Relaxed structures from a DFT study of a free-standing (001) film of 10 cation layers cut from rutile (P42/mnm) TiO2; at +2% biaxial strain, bare

They can include metastable forms, forms that only their symmetry keeps from distorting, and reference structures, such as a clean host or a free molecule. Many lattices were held, and may come from another functional. Learned potentials proposed many of the starting structures, and made any amorphous part.

A bulk crystal (TiO2), relaxed in r2SCAN+rVV10 with the lattice of the film's plane held:
{"group": "P4_2/mnm", "cell": {"a": 4.676, "c": 2.916}, "sites": [["O", "4f", 0.1945, 0.8055, 0.5], ["Ti", "2a", 0, 0, 0]]}

A film (20 O and 10 Ti atoms), relaxed in r2SCAN+rVV10:
30
Lattice="4.6756 0 0 0 4.6756 0 0 0 27.3" pbc="T T F"
O 1.292 1.321 7.007
O 3.304 3.332 7.007
Ti 4.637 4.664 7.356
Ti 2.299 2.327 8.162
O 3.7 0.925 8.531
O 0.898 3.728 8.53
O 3.224 3.253 9.95
O 1.372 1.403 9.95
Ti 4.635 4.668 10.2
Ti 2.299 2.328 11.233
O 3.714 0.911 11.462
O 0.882 3.745 11.463
O 1.379 1.406 12.903
O 3.22 3.245 12.903
Ti 4.642 4.659 13.106
Ti 2.302 2.323 14.196
O 3.718 0.907 14.4
O 0.884 3.743 14.397
O 1.377 1.408 15.84
O 3.221 3.249 15.839
Ti 4.63 4.673 16.07
Ti 2.291 2.337 17.102
O 3.71 0.917 17.352
O 0.887 3.741 17.351
O 1.363 1.391 18.772
O 3.237 3.264 18.772
Ti 4.639 4.664 19.141
Ti 2.302 2.326 19.947
O 3.631 0.995 20.293
O 0.97 3.658 20.292
